Relaxed structures from a DFT study of a free-standing 3 nm thick (110) film of Ir (Fm-3m); 22 atomic layers

They can include metastable forms, forms that only their symmetry keeps from distorting, and reference structures, such as a clean host or a free molecule. Many lattices were held, and may come from another functional.

A film (22 Ir atoms), relaxed in PBEsol:
22
Lattice="2.724 0 0 0 3.8524 0 0 0 43.6" pbc="T T F"
Ir 1.362 1.926 7.742
Ir 0 0 8.909
Ir 1.362 1.926 10.335
Ir 0 0 11.674
Ir 1.362 1.926 12.995
Ir 0 0 14.364
Ir 1.362 1.926 15.72
Ir 0 0 17.059
Ir 1.362 1.926 18.425
Ir 0 0 19.775
Ir 1.362 1.926 21.118
Ir 0 0 22.482
Ir 1.362 1.926 23.825
Ir 0 0 25.175
Ir 1.362 1.926 26.541
Ir 0 0 27.88
Ir 1.362 1.926 29.236
Ir 0 0 30.605
Ir 1.362 1.926 31.926
Ir 0 0 33.265
Ir 1.362 1.926 34.691
Ir 0 0 35.858

A film (22 Ir atoms), relaxed in r2SCAN:
22
Lattice="2.724 0 0 0 3.8524 0 0 0 43.6" pbc="T T F"
Ir 1.362 1.926 7.633
Ir 0 0 8.807
Ir 1.362 1.926 10.241
Ir 0 0 11.598
Ir 1.362 1.926 12.925
Ir 0 0 14.303
Ir 1.362 1.926 15.677
Ir 0 0 17.022
Ir 1.362 1.926 18.4
Ir 0 0 19.762
Ir 1.362 1.926 21.113
Ir 0 0 22.487
Ir 1.362 1.926 23.838
Ir 0 0 25.2
Ir 1.362 1.926 26.578
Ir 0 0 27.923
Ir 1.362 1.926 29.297
Ir 0 0 30.675
Ir 1.362 1.926 32.002
Ir 0 0 33.359
Ir 1.362 1.926 34.793
Ir 0 0 35.967
